Relaxed structures from a DFT study of the gas-phase silylation NbF5 + SiHCl3 → Nb(SiCl3)F4 + HF

They can include metastable forms and fragments. Learned potentials proposed many of the starting structures.

The products' complex (3 Cl, 5 F, 1 H, 1 Nb and 1 Si atoms, singlet), relaxed in ωB97X-D3(BJ):
11
pbc="F F F"
Nb 0.663 0.968 0.621
F 0.735 1.319 2.439
F 1.83 -0.49 0.661
F 1.752 2.063 -0.351
F -0.758 -0.546 1.726
F -0.898 1.933 0.321
Cl -2.023 0.138 -2.236
Si -0.384 -0.585 -1.274
H -0.95 -1.336 1.209
Cl 1.023 -1.047 -2.673
Cl -0.991 -2.417 -0.444
